Relaxed structures from a DFT study of the gas-phase protolysis SiHCl3 + N2H4 → SiHCl2NHNH2 + HCl

They can include metastable forms and fragments. Learned potentials proposed many of the starting structures.

The reactants' complex (3 Cl, 5 H, 2 N and 1 Si atoms, singlet), relaxed in ωB97X-D3(BJ):
11
pbc="F F F"
Cl 0.718 -0.919 -2.334
Si 0.939 0.42 -0.73
H 2.083 1.149 -1.307
Cl -0.322 2.1 -0.63
Cl 1.973 -0.219 0.988
N -1.182 -0.247 1.32
H -1.416 0.741 1.244
H -0.396 -0.29 1.966
N -0.633 -0.6 0.038
H -1.393 -0.551 -0.639
H -0.371 -1.584 0.083
